Relaxed point defects in Mg2AgGaSe4 (Pmn21)

Each is one defect in a periodic cell, named by the atoms that it adds and removes. Nearby atoms may have rearranged, and its site needn't be the most stable one. Unless it was free, the lattice is the bulk crystal's, which may come from another functional.

Mg in place of one Se atom (Ag6Ga6Mg13Se23, charge +4), loosely relaxed in r2SCAN:
48
Lattice="0 7.1126 -6.8223 8.461 0 -6.8223 -8.461 -7.1126 -6.8223" pbc="T T T"
Se 0.072 -1.276 -17.869
Mg 2.011 0.15 -16.245
Se 4.034 1.359 -14.707
Se 1.975 -2.107 -14.611
Se -2.176 -2.284 -14.452
Se -0.102 -6.011 -14.276
Se 6.398 4.711 -14.307
Mg -2.293 -4.763 -13.641
Ga -0.108 -1.899 -13.498
Ag -4.411 -1.068 -13.438
Mg 3.38 3.221 -12.984
Ag -0.152 -5.757 -11.281
Se -0.044 -1.405 -11.237
Se 5.965 2.39 -11.192
Se -2.47 -4.653 -11.078
Se 2.31 -4.716 -11.106
Se -2.073 2.472 -11.055
Se 2.156 2.367 -10.967
Se 4.182 -1.06 -10.903
Se 4.195 5.961 -10.934
Se -4.343 -0.946 -10.815
Mg -6.316 -2.678 -10.467
Ga -4.31 -5.969 -10.252
Ga -4.024 1.456 -10.291
Mg -2.205 -2.284 -10.161
Ag 0.002 1.036 -10.229
Mg 6.315 4.752 -10.223
Mg 2.109 -2.283 -10.114
Ga 4.088 1.228 -10.143
Mg 2.067 4.786 -10.031
Se -4.243 -5.83 -7.825
Se 4.141 1.235 -7.761
Se 1.842 -2.484 -7.607
Se -1.997 -2.182 -7.639
Se 0.044 0.978 -7.617
Se 1.918 4.765 -7.468
Mg -6.36 -4.799 -6.94
Mg -2.032 2.158 -6.905
Ag 4.058 -1.225 -6.801
Mg 2.051 2.278 -6.77
Mg -2.546 -4.384 -6.699
Ga 0.029 -1.233 -6.677
Ag -4.161 -1.047 -6.673
Ga -0.07 5.866 -6.728
Se -0.01 -1.294 -4.29
Se 2.066 2.046 -4.195
Ag -0.386 1.15 -3.325
Mg -2.14 -2.195 -3.249

Mg in place of one Se atom (Ag6Ga6Mg13Se23, charge -2), relaxed in r2SCAN:
48
Lattice="0 7.1126 -6.8223 8.461 0 -6.8223 -8.461 -7.1126 -6.8223" pbc="T T T"
Se 0.167 -1.497 -18.067
Ag 0.009 0.996 -17.24
Se 0.139 1.143 -14.644
Se 0.079 -6.159 -14.368
Se -1.734 -2.452 -14.286
Mg -1.968 2.3 -13.796
Mg 2.23 2.278 -13.794
Mg -2.073 -4.926 -13.645
Ag -4.019 -1.175 -13.648
Ga 0.51 -1.083 -13.352
Se 0.96 -3.863 -11.403
Mg -1.273 -2.391 -11.367
Se -1.997 2.144 -11.2
Se -2.354 -4.93 -11.101
Se 2.185 2.102 -11.144
Se -3.765 -1.299 -10.984
Ag 0.052 0.123 -10.971
Ga -4.562 1.276 -10.999
Se 6.165 2.341 -10.952
Se 4.174 -1.219 -10.887
Se 4.293 5.903 -10.836
Mg -5.994 -2.444 -10.412
Ga -4.297 -5.954 -10.205
Ga 4.201 1.11 -10.237
Mg 2.173 4.54 -10.227
Mg 1.668 -1.819 -10.114
Mg 6.476 4.766 -10.007
Mg -2.038 -0.103 -9.266
Se -4.065 1.322 -8.025
Se -6.202 -2.313 -7.921
Se -4.271 -5.8 -7.768
Se 4.201 1.244 -7.818
Se -1.925 4.702 -7.662
Se -1.917 -2.298 -7.65
Se 2.06 -2.299 -7.566
Se 2.096 4.677 -7.637
Se -0.096 0.998 -7.419
Mg -6.41 -4.577 -6.785
Mg 2.072 2.234 -6.819
Ga 0.083 5.765 -6.837
Ga 0.032 -1.331 -6.672
Ag 4.34 -1.187 -6.672
Ag -4.174 -1.067 -6.724
Mg -2.162 2.336 -6.678
Se 0.042 -1.447 -4.268
Se 2.162 2.177 -4.252
Mg -2.121 -2.583 -3.453
Ag -0.113 1.045 -3.349

Mg in place of one Se atom (Ag6Ga6Mg13Se23, charge +3, atomic moments summing to 0.4 μB), loosely relaxed in r2SCAN:
48
Lattice="0 7.1126 -6.8223 8.461 0 -6.8223 -8.461 -7.1126 -6.8223" pbc="T T T"
Se 0.048 -1.271 -18.028
Ag -0.338 1.047 -16.835
Se -4.198 1.189 -14.675
Se 4.256 1.213 -14.57
Se -1.937 -2.423 -14.498
Se 2.073 -2.374 -14.476
Se -0.09 -6.152 -14.38
Se 0.041 0.985 -14.271
Mg -2.15 -4.849 -13.683
Ga 0.058 -1.383 -13.664
Ag -4.169 -1.273 -13.676
Mg -2.136 2.256 -13.636
Mg 2.17 2.199 -13.521
Se 0.168 -1.552 -11.17
Se -2.248 -4.702 -11.118
Se 6.369 2.316 -11.149
Se -2.33 2.37 -11.052
Se -4.219 -0.966 -11.04
Se 2.26 2.195 -10.957
Se 4.246 5.976 -11.018
Se 4.118 -1.126 -10.833
Ag -0.239 1.012 -10.275
Ga 4.435 1.245 -10.343
Mg 6.387 4.765 -10.263
Ga -4.12 -5.966 -10.247
Mg 1.662 -3.461 -10.191
Mg -2.161 -2.267 -10.21
Mg -6.272 -2.228 -10.237
Ga -4.247 1.25 -10.142
Mg 2.176 4.696 -10.148
Mg 2.122 -0.252 -9.3
Mg -6.472 -4.875 -8.067
Se 4.139 1.217 -7.873
Se 1.972 -2.484 -7.765
Se -2.031 -2.421 -7.64
Se 0.164 0.865 -7.599
Se -1.926 4.659 -7.618
Se 2.009 4.701 -7.589
Mg -2.01 2.225 -6.914
Ga -0.04 -1.447 -6.775
Ag 4.315 -1.241 -6.826
Ga 0.03 5.801 -6.797
Mg 2.121 2.33 -6.672
Ag -4.195 -1.227 -6.632
Se 0.038 -1.491 -4.399
Se 2.276 2.315 -4.068
Ag -0.005 0.945 -3.385
Mg -2.147 -2.316 -3.336

Mg in place of one Se atom (Ag6Ga6Mg13Se23, charge +1, atomic moments summing to 0.5 μB), loosely relaxed in r2SCAN:
48
Lattice="0 7.1126 -6.8223 8.461 0 -6.8223 -8.461 -7.1126 -6.8223" pbc="T T T"
Se 0.045 -1.278 -18.029
Ag -0.063 1.159 -16.95
Se -4.18 1.173 -14.669
Se 4.258 1.264 -14.625
Se -1.945 -2.407 -14.473
Se 2.063 -2.364 -14.476
Se -0.072 -6.15 -14.37
Se 0.047 0.972 -14.294
Mg -2.125 -4.823 -13.63
Ga 0.054 -1.346 -13.609
Mg -2.094 2.261 -13.606
Ag -4.162 -1.267 -13.499
Mg 2.202 2.163 -13.517
Se 6.387 2.354 -11.152
Se -2.261 -4.744 -11.078
Se 0.193 -1.633 -11.136
Se -2.33 2.343 -11.071
Se 4.244 5.958 -11.014
Se -4.208 -0.864 -10.922
Se 2.277 2.146 -10.927
Se 4.193 -1.092 -10.843
Ga 4.47 1.251 -10.318
Ga -4.656 1.598 -10.313
Ga -4.135 -5.967 -10.248
Mg 1.589 -3.803 -10.182
Mg -2.191 -2.266 -10.204
Mg -6.232 -2.181 -10.242
Ag -0.49 0.799 -10.215
Mg 2.18 4.652 -10.159
Mg 6.399 4.781 -10.232
Mg 2.043 -0.36 -9.484
Mg -6.439 -4.86 -8.03
Se 1.992 -2.473 -7.783
Se 4.201 1.238 -7.846
Se -2.022 -2.408 -7.617
Se 0.178 0.873 -7.601
Se -1.913 4.66 -7.642
Se 2.034 4.714 -7.593
Mg -2.05 2.204 -6.935
Ga 0.002 -1.451 -6.789
Ag 4.289 -1.263 -6.846
Ga 0.034 5.788 -6.794
Ag -4.211 -1.123 -6.668
Mg 2.155 2.325 -6.696
Se 0.069 -1.457 -4.395
Se 2.26 2.34 -4.07
Mg -2.108 -2.392 -3.39
Ag 0.004 0.983 -3.376

Mg in place of one Se atom (Ag6Ga6Mg13Se23, charge -1, atomic moments summing to 0.5 μB), relaxed in r2SCAN:
48
Lattice="0 7.1126 -6.8223 8.461 0 -6.8223 -8.461 -7.1126 -6.8223" pbc="T T T"
Se 0.183 -1.492 -18.042
Ag -0.03 0.966 -17.186
Se 2.189 -2.278 -14.599
Se 0.128 1.113 -14.582
Se 0.095 -6.154 -14.356
Se -1.743 -2.441 -14.257
Mg -2 2.31 -13.795
Mg 2.243 2.294 -13.778
Mg -2.067 -4.966 -13.636
Ag -4.048 -1.145 -13.643
Ga 0.354 -1.095 -13.399
Se 0.9 -3.874 -11.316
Mg -1.371 -2.498 -11.317
Se -1.969 2.116 -11.18
Se -2.38 -4.975 -11.094
Ag 0.098 0.155 -11.11
Se 2.213 2.091 -11.144
Se -3.781 -1.285 -10.964
Ga -4.551 1.295 -11.028
Se 6.202 2.343 -10.967
Se 4.248 -1.216 -10.927
Se 4.284 5.9 -10.829
Mg -6.017 -2.428 -10.304
Ga -4.343 -5.969 -10.195
Mg 1.792 -1.835 -10.179
Ga 4.247 1.112 -10.248
Mg 2.161 4.543 -10.229
Mg 6.479 4.771 -10.024
Mg -2.109 -0.027 -9.274
Se -4.076 1.346 -8.039
Se -4.297 -5.768 -7.754
Se -1.872 -2.308 -7.773
Se 4.208 1.248 -7.831
Se 2.083 -2.298 -7.614
Se -1.906 4.713 -7.636
Se 2.104 4.68 -7.64
Se -0.087 0.973 -7.547
Ag -4.105 -1.054 -6.767
Mg 2.072 2.237 -6.829
Ga 0.108 5.773 -6.818
Mg -6.431 -4.596 -6.682
Ga 0.052 -1.339 -6.727
Ag 4.344 -1.179 -6.669
Mg -2.135 2.33 -6.697
Se 0.046 -1.443 -4.324
Se 2.151 2.212 -4.245
Mg -2.071 -2.587 -3.41
Ag -0.094 1.033 -3.341

Mg in place of one Ag atom (Ag5Ga6Mg13Se24, charge +1), loosely relaxed in r2SCAN:
48
Lattice="0 7.1126 -6.8223 8.461 0 -6.8223 -8.461 -7.1126 -6.8223" pbc="T T T"
Se 0.008 -1.282 -18.015
Mg -0.007 1.121 -17.094
Se 4.216 1.339 -14.651
Se -1.993 -2.342 -14.473
Se 2.009 -2.326 -14.48
Se 0.011 1.058 -14.491
Se 0.019 -6.042 -14.359
Se 6.478 4.776 -14.446
Mg -2.108 -4.785 -13.672
Ga 0.006 -1.273 -13.681
Ag -4.239 -1.124 -13.627
Mg -2.099 2.349 -13.649
Mg 2.111 2.36 -13.635
Se 0.007 -1.319 -11.274
Se -2.185 -4.792 -11.053
Se 2.226 2.325 -11.065
Se 6.219 2.336 -11.076
Se -2.277 2.356 -11.081
Se 2.181 -4.803 -11.042
Se -4.232 -1.066 -10.975
Se 4.241 -1.064 -10.968
Se 4.238 6.048 -10.971
Ga 4.221 1.245 -10.25
Ga -4.231 -5.894 -10.22
Mg -6.308 -2.372 -10.225
Mg -2.11 -2.3 -10.232
Mg 2.128 -2.298 -10.232
Ag -0.049 1.141 -10.212
Ga -4.225 1.223 -10.225
Mg 6.315 4.747 -10.224
Mg 2.128 4.768 -10.225
Se -4.222 -5.773 -7.82
Se 4.222 1.343 -7.836
Se -1.969 -2.344 -7.666
Se 1.981 -2.333 -7.667
Se 0.009 1.058 -7.563
Se 1.985 4.782 -7.638
Mg -6.343 -4.763 -6.836
Ga 0.005 -1.238 -6.819
Ag -4.197 -1.125 -6.795
Ag 4.221 -1.122 -6.809
Mg -2.096 2.324 -6.828
Mg 2.103 2.332 -6.825
Ga 0.003 5.876 -6.84
Se 0.008 -1.347 -4.409
Se 2.264 2.317 -4.239
Mg -2.12 -2.325 -3.386
Ag -0.024 1.117 -3.386

Ga in place of one Se atom (Ag6Ga7Mg12Se23, charge +1), loosely relaxed in r2SCAN:
48
Lattice="0 7.1126 -6.8223 8.461 0 -6.8223 -8.461 -7.1126 -6.8223" pbc="T T T"
Se 0.041 -1.334 -18.041
Ga 1.823 2.174 -17.684
Ag -0.303 1.096 -17.002
Se 4.249 1.363 -14.748
Se -4.241 1.246 -14.613
Se -1.96 -2.38 -14.506
Se 2.065 -2.276 -14.521
Se 0.012 1.019 -14.369
Se 6.477 4.738 -14.438
Se -0.037 -6.072 -14.229
Ga 0.024 -1.296 -13.685
Mg -2.165 -4.785 -13.638
Ag -4.219 -1.263 -13.595
Mg 2.168 2.237 -13.643
Mg -2.094 2.324 -13.636
Se 0.12 -1.66 -11.284
Se -2.39 -4.729 -11.085
Se 2.257 2.202 -11.054
Se -2.019 2.339 -11.08
Se 6.291 2.373 -11.132
Se 4.289 -1.058 -10.958
Se -4.112 -0.962 -10.995
Se 4.208 5.993 -10.973
Ga -4.22 1.486 -10.454
Mg -6.2 -2.163 -10.277
Ag -0.004 0.829 -10.265
Ga 4.362 1.271 -10.286
Ga -4.218 -5.957 -10.198
Mg -2.114 -2.3 -10.176
Mg 2.124 4.665 -10.212
Mg 6.356 4.791 -10.247
Mg 2.07 -1.034 -9.748
Mg -6.482 -4.764 -8.113
Se 4.188 1.304 -7.846
Se -1.991 -2.353 -7.605
Se 1.959 -2.404 -7.625
Se 0.077 0.961 -7.587
Se 1.983 4.715 -7.63
Mg -2.086 2.264 -6.907
Ag 4.208 -1.171 -6.804
Ag -4.176 -1.016 -6.791
Ga 0.005 5.806 -6.813
Ga 0 -1.319 -6.728
Mg 2.092 2.309 -6.732
Se 0.041 -1.308 -4.329
Se 2.202 2.355 -4.072
Mg -2.071 -2.373 -3.366
Ag -0.095 1.111 -3.232

Ga in place of one Se atom (Ag6Ga7Mg12Se23, charge +3), relaxed in r2SCAN:
48
Lattice="0 7.1126 -6.8223 8.461 0 -6.8223 -8.461 -7.1126 -6.8223" pbc="T T T"
Se 0.066 -1.21 -18.003
Ag -0.121 1.186 -16.906
Se -4.23 1.195 -14.659
Se -1.921 -2.44 -14.485
Se 4.294 1.229 -14.539
Se -0.113 -6.151 -14.412
Se 2.07 -2.352 -14.445
Se 6.516 4.679 -14.381
Se 0.019 0.979 -14.271
Ag -4.173 -1.3 -13.777
Mg -2.176 -4.868 -13.684
Mg -2.144 2.243 -13.67
Ga 0.046 -1.368 -13.631
Mg 2.127 2.241 -13.573
Se -2.262 -4.774 -11.118
Se 0.127 -1.476 -11.145
Se -4.176 -1.045 -11.087
Se -2.326 2.44 -11.068
Se 6.388 2.378 -11.102
Se 2.28 2.222 -11.005
Se 4.222 5.978 -11.011
Se -6.2 -4.773 -10.877
Se 4.169 -1.055 -10.851
Ag -0.207 1.109 -10.296
Ga 4.447 1.285 -10.338
Ga -4.156 -5.973 -10.234
Ga 1.277 -3.739 -10.242
Mg -2.146 -2.376 -10.219
Mg -6.291 -2.214 -10.191
Mg 6.398 4.829 -10.247
Mg 2.157 4.697 -10.145
Ga -3.772 0.963 -9.995
Mg 2.098 -0.343 -9.415
Mg -6.497 -4.852 -8.025
Se 4.118 1.231 -7.88
Se 1.924 -2.477 -7.821
Se -2.034 -2.431 -7.647
Se 0.15 0.869 -7.614
Se 1.98 4.694 -7.579
Ga -0.036 -1.443 -6.786
Ag 4.236 -1.232 -6.832
Mg -1.964 2.246 -6.846
Ga 0.024 5.831 -6.771
Mg 2.107 2.315 -6.667
Ag -4.182 -1.243 -6.628
Se 0.021 -1.499 -4.405
Ag -0.004 0.939 -3.418
Mg -2.153 -2.237 -3.261

Ga in place of one Se atom (Ag6Ga7Mg12Se23, charge +5), relaxed in r2SCAN:
48
Lattice="0 7.1126 -6.8223 8.461 0 -6.8223 -8.461 -7.1126 -6.8223" pbc="T T T"
Se -0.043 -1.118 -17.928
Ag -0.362 1.267 -16.784
Se -4.096 1.15 -14.671
Se -1.949 -2.49 -14.475
Se 0.006 -6.188 -14.406
Se 2.126 -2.411 -14.436
Se 0.113 0.911 -14.271
Ag -4.219 -1.368 -13.871
Mg -2.1 -4.969 -13.84
Ga 0.068 -1.513 -13.697
Mg 2.281 2.128 -13.595
Mg -2.073 2.212 -13.632
Se -2.272 -4.747 -11.233
Se -4.497 -0.767 -11.234
Se -0.007 -1.518 -11.147
Se 2.366 2.205 -11.052
Se -2.104 2.424 -11.062
Se 6.466 2.353 -11.067
Se 4.169 5.966 -10.983
Se -6.126 -4.718 -10.852
Se 4.22 -1.11 -10.871
Mg -2.498 -2.205 -10.743
Ga 4.52 1.23 -10.393
Ag 0.013 1.082 -10.281
Ga -4.141 -5.992 -10.228
Mg -6.388 -2.166 -10.159
Mg 6.332 4.791 -10.247
Mg 2.112 4.651 -10.125
Ga -3.657 1.033 -10.039
Ga -0.038 -3.326 -9.385
Mg 2.232 -0.399 -9.363
Mg -6.368 -4.912 -7.97
Se -1.929 -2.512 -7.952
Se 1.804 -2.627 -7.922
Se 4.124 1.202 -7.925
Se -3.992 1.214 -7.745
Se 0.226 0.843 -7.619
Se 1.956 4.626 -7.549
Se -1.876 4.65 -7.548
Ga -0.048 -1.4 -6.771
Mg -1.846 2.245 -6.794
Ag 4.627 -1.009 -6.685
Ga 0.052 5.824 -6.714
Ag -4.301 -1.117 -6.617
Mg 2.165 2.27 -6.615
Se 0.015 -1.474 -4.425
Ag 0.101 0.947 -3.4
Mg -2.108 -2.259 -3.238

Ga in place of one Se atom (Ag6Ga7Mg12Se23, charge -1), relaxed in r2SCAN:
48
Lattice="0 7.1126 -6.8223 8.461 0 -6.8223 -8.461 -7.1126 -6.8223" pbc="T T T"
Se -0.114 -1.223 -18.12
Ag 0.026 1.313 -17.168
Se 4.211 1.319 -14.692
Se -1.997 -2.362 -14.615
Se 6.471 4.736 -14.553
Se 1.926 -2.337 -14.547
Se 0.012 1.066 -14.514
Se 0.003 -6.03 -14.363
Ag -4.166 -1.201 -13.68
Mg 2.072 2.274 -13.681
Mg -2.118 -4.702 -13.65
Mg -2.067 2.232 -13.614
Ga -0.035 -1.215 -13.498
Se 6.343 2.349 -11.15
Se -2.311 -4.635 -11.062
Se 2.269 -4.491 -11.076
Ga -0.442 -1.209 -11.099
Se 2.428 2.379 -11.118
Se 4.405 -1.08 -10.981
Se -4.537 -0.991 -11.04
Se -2.121 2.042 -11.03
Se 4.213 6.105 -11.025
Mg -6.541 -2.333 -10.255
Ga 4.395 1.232 -10.296
Ga -4.299 1.291 -10.293
Mg 6.28 4.777 -10.305
Ga -4.224 -5.834 -10.236
Mg 2.181 4.783 -10.229
Mg 2.153 -1.99 -10.146
Mg -2.513 -2.238 -10.024
Ag 1.001 0.479 -9.977
Se 4.26 1.334 -7.874
Se -4.248 -5.789 -7.821
Se 1.966 4.754 -7.666
Se 1.998 -2.379 -7.58
Se -2.055 -2.397 -7.463
Se 0.042 1.021 -7.523
Ag 4.249 -1.132 -6.861
Mg -2.097 2.307 -6.905
Ga -0.029 5.866 -6.879
Mg -6.35 -4.71 -6.829
Ga -0.003 -1.291 -6.795
Ag -4.364 -1.143 -6.804
Mg 2.134 2.318 -6.826
Se 0.035 -1.386 -4.376
Se 2.235 2.342 -4.256
Mg -2.046 -2.562 -3.504
Ag 0.036 1.086 -3.363

Ga in place of one Se atom (Ag6Ga7Mg12Se23, charge -3), loosely relaxed in r2SCAN:
48
Lattice="0 7.1126 -6.8223 8.461 0 -6.8223 -8.461 -7.1126 -6.8223" pbc="T T T"
Se -0.048 -1.079 -18.108
Se 2.586 2.474 -17.775
Se -2.026 -2.173 -14.782
Se 2.023 -2.207 -14.738
Se 4.319 1.285 -14.605
Se 0.035 1.186 -14.52
Se 6.494 4.779 -14.502
Se -0.009 -5.93 -14.35
Ag -4.158 -1.101 -13.696
Mg -2.116 2.242 -13.617
Mg 2.148 2.285 -13.617
Ga 0.006 -1.156 -13.545
Mg -1.859 -4.297 -13.39
Ga -0.02 -2.509 -11.582
Se 6.241 2.405 -11.172
Se -4.258 -1.141 -11.039
Se -1.947 2.142 -11.019
Se 2.207 2.179 -11.014
Se 4.077 6.05 -11.017
Se -2.521 -4.741 -10.935
Se 4.355 -1.016 -10.837
Ag 0.05 -5.298 -10.352
Mg -6.424 -2.306 -10.409
Mg 6.281 4.884 -10.441
Ag -0.163 -0.317 -10.309
Mg 2.101 4.634 -10.265
Ga -4.046 1.14 -10.248
Ga 4.302 1.324 -10.193
Ga -4.439 -5.882 -10.123
Mg -2.171 -2.293 -10.101
Mg 2.113 -2.163 -10.14
Se 4.428 1.541 -7.777
Se -4.442 -5.679 -7.692
Se 0.07 0.957 -7.71
Se 1.956 4.792 -7.678
Se -2.037 -2.372 -7.473
Se 2.073 -2.341 -7.519
Ag 4.292 -0.936 -6.86
Mg -1.993 2.29 -6.908
Mg 2.137 2.298 -6.911
Ga -0.007 5.968 -6.854
Ga 0.018 -1.297 -6.789
Ag -4.36 -1.169 -6.663
Mg -6.533 -4.392 -6.604
Se 0.008 -1.318 -4.355
Se 2.087 2.334 -4.337
Mg -2.08 -2.497 -3.46
Ag -0.084 1.17 -3.331

Ga in place of one Se atom (Ag6Ga7Mg12Se23, charge +2, atomic moments summing to 0.6 μB), relaxed in r2SCAN:
48
Lattice="0 7.1126 -6.8223 8.461 0 -6.8223 -8.461 -7.1126 -6.8223" pbc="T T T"
Se 0.035 -1.195 -18.055
Ag -0.283 1.159 -16.86
Se -4.218 1.189 -14.713
Se 2.059 -2.337 -14.55
Se 4.271 1.255 -14.587
Se -1.949 -2.387 -14.504
Se -0.088 -6.138 -14.443
Se 0.039 0.995 -14.25
Mg -2.135 -4.821 -13.694
Mg -2.151 2.269 -13.66
Ga 0.058 -1.37 -13.647
Ag -4.185 -1.253 -13.605
Mg 2.199 2.19 -13.488
Se 0.21 -1.65 -11.208
Se 6.359 2.396 -11.169
Se -2.302 -4.687 -11.138
Se -2.295 2.382 -11.089
Se 4.233 5.989 -11.061
Se -4.216 -0.868 -11.002
Se 4.23 -1.06 -10.916
Se 2.266 2.18 -10.933
Ag -0.278 0.9 -10.363
Ga -4.159 -5.949 -10.29
Mg -6.266 -2.175 -10.307
Mg -2.155 -2.222 -10.254
Ga 4.461 1.266 -10.317
Mg 6.391 4.826 -10.265
Ga -4.372 1.455 -10.197
Mg 2.178 4.692 -10.167
Ga 1.622 -4.165 -10.135
Mg 2.071 -0.511 -9.576
Mg -6.473 -4.836 -8.105
Se 1.98 -2.545 -7.855
Se 4.198 1.208 -7.867
Se -2.021 -2.422 -7.682
Se 0.176 0.839 -7.679
Se -1.914 4.654 -7.657
Se 2.01 4.708 -7.601
Ag 4.261 -1.306 -6.893
Mg -1.986 2.206 -6.936
Ga -0.002 -1.466 -6.846
Mg 2.135 2.293 -6.758
Ga 0.02 5.82 -6.828
Ag -4.198 -1.197 -6.724
Se 0.08 -1.454 -4.455
Se 2.251 2.354 -4.127
Ag -0.029 0.993 -3.459
Mg -2.089 -2.324 -3.393

Ga in place of one Se atom (Ag6Ga7Mg12Se23, charge +4, atomic moments summing to 0.7 μB), relaxed in r2SCAN:
48
Lattice="0 7.1126 -6.8223 8.461 0 -6.8223 -8.461 -7.1126 -6.8223" pbc="T T T"
Se 0.004 -1.151 -17.964
Ag -0.322 1.212 -16.833
Se -4.18 1.183 -14.674
Se -1.899 -2.481 -14.474
Se -0.066 -6.162 -14.379
Se 2.141 -2.38 -14.44
Se 0.077 0.9 -14.246
Ag -4.161 -1.336 -13.862
Mg -2.181 -4.938 -13.783
Mg -2.101 2.193 -13.666
Ga 0.097 -1.473 -13.624
Mg 2.224 2.156 -13.602
Se -2.352 -4.766 -11.217
Se -4.351 -0.896 -11.189
Se 0.075 -1.486 -11.117
Se 2.324 2.234 -11.056
Se -2.186 2.443 -11.084
Se 6.419 2.391 -11.09
Se 4.21 -1.065 -10.952
Se 4.181 5.971 -10.981
Se -6.219 -4.744 -10.872
Mg -2.346 -2.281 -10.515
Ga 4.477 1.265 -10.403
Ag -0.053 1.113 -10.305
Ga -4.203 -5.972 -10.243
Mg -6.352 -2.187 -10.175
Mg 6.363 4.827 -10.23
Mg 2.119 4.677 -10.135
Ga -3.683 1.006 -10.041
Ga 0.288 -3.471 -9.42
Mg 2.191 -0.42 -9.439
Mg -6.451 -4.873 -7.988
Se -1.816 -2.531 -7.886
Se 4.09 1.189 -7.943
Se 1.975 -2.485 -7.759
Se -4.06 1.179 -7.75
Se 0.182 0.882 -7.625
Se -1.908 4.666 -7.57
Se 1.977 4.675 -7.564
Mg -1.913 2.251 -6.821
Ga 0.019 -1.367 -6.745
Ag -4.052 -1.3 -6.741
Ag 4.448 -1.119 -6.738
Mg 2.135 2.303 -6.655
Ga 0.037 5.826 -6.741
Se 0.003 -1.462 -4.393
Ag 0.009 0.956 -3.367
Mg -2.158 -2.238 -3.262

Ga in place of one Se atom (Ag6Ga7Mg12Se23, charge -2, atomic moments summing to 0.5 μB), loosely relaxed in r2SCAN:
48
Lattice="0 7.1126 -6.8223 8.461 0 -6.8223 -8.461 -7.1126 -6.8223" pbc="T T T"
Se -0.009 -1.155 -18.103
Ag 0.005 1.538 -17.209
Se -2.01 -2.206 -14.732
Se 2.035 -2.219 -14.723
Se 4.281 1.324 -14.622
Se 0.019 1.198 -14.533
Se 6.498 4.782 -14.493
Se 0 -5.959 -14.36
Ag -4.161 -1.1 -13.699
Ga 0.025 -1.119 -13.621
Mg -2.115 2.26 -13.604
Mg 2.119 2.29 -13.592
Mg -1.954 -4.44 -13.511
Ga -0.016 -2.479 -11.65
Se 6.194 2.391 -11.167
Se -2.454 -4.685 -10.982
Se 2.466 -4.643 -10.984
Se -4.163 -1.068 -11.026
Se -1.999 2.172 -11.004
Se 2.157 2.181 -10.995
Se 4.118 6.075 -10.985
Se 4.271 -1.052 -10.85
Mg -6.33 -2.289 -10.406
Ag -0.052 -0.225 -10.367
Mg 6.301 4.859 -10.402
Mg 2.103 4.66 -10.256
Ga -4.378 -5.848 -10.168
Ga -4.099 1.219 -10.244
Ga 4.254 1.29 -10.213
Mg -2.1 -2.253 -10.01
Mg 2.073 -2.195 -10.022
Se 4.367 1.488 -7.797
Se -4.388 -5.69 -7.744
Se 0.049 0.978 -7.694
Se 1.982 4.792 -7.669
Se 2.058 -2.329 -7.452
Se -2.026 -2.348 -7.437
Mg -2.017 2.301 -6.903
Mg 2.113 2.306 -6.897
Ga 0.011 5.943 -6.857
Ag 4.321 -0.969 -6.819
Mg -6.479 -4.472 -6.701
Ga 0.014 -1.254 -6.741
Ag -4.354 -1.131 -6.687
Se 0 -1.287 -4.32
Se 2.129 2.344 -4.32
Mg -2.101 -2.459 -3.443
Ag -0.093 1.227 -3.347

Ga in place of one Ag atom (Ag5Ga7Mg12Se24, charge +2), loosely relaxed in r2SCAN:
48
Lattice="0 7.1126 -6.8223 8.461 0 -6.8223 -8.461 -7.1126 -6.8223" pbc="T T T"
Se 0.014 -1.175 -17.967
Se 2.057 2.24 -17.816
Ga -0.008 1.095 -17.072
Se 0.015 1.045 -14.609
Se 4.215 1.326 -14.631
Se -2.012 -2.366 -14.46
Se 2.036 -2.344 -14.455
Se 0.023 -6.039 -14.428
Se 6.474 4.786 -14.407
Mg -2.084 -4.82 -13.689
Ga 0.004 -1.334 -13.718
Mg -2.112 2.378 -13.667
Ag -4.251 -1.134 -13.625
Mg 2.133 2.395 -13.646
Se 0.005 -1.238 -11.318
Se 2.221 2.326 -11.078
Se 6.228 2.342 -11.076
Se -2.36 2.375 -11.101
Se -2.054 -4.86 -11.007
Se -4.213 -1.097 -10.977
Se 4.232 -1.071 -10.95
Se 4.23 6.038 -10.983
Ga 4.221 1.245 -10.252
Ga -4.227 -5.944 -10.176
Mg -6.28 -2.37 -10.191
Mg -2.052 -2.28 -10.229
Mg 2.085 -2.258 -10.233
Ga -4.232 1.166 -10.185
Ag -0.092 1.216 -10.219
Mg 6.289 4.745 -10.206
Mg 2.116 4.761 -10.213
Se -4.222 -5.784 -7.791
Se 4.226 1.361 -7.836
Se -1.964 -2.333 -7.675
Se 1.978 -2.318 -7.68
Se 0.008 1.057 -7.574
Se 1.976 4.781 -7.613
Ga 0.002 5.91 -6.881
Mg -6.372 -4.79 -6.843
Ga 0.007 -1.233 -6.813
Ag -4.171 -1.127 -6.761
Ag 4.208 -1.098 -6.828
Mg -2.085 2.32 -6.822
Mg 2.1 2.319 -6.831
Se 0 -1.36 -4.408
Se 2.333 2.336 -4.247
Ag 0.009 1.121 -3.461
Mg -2.127 -2.314 -3.356
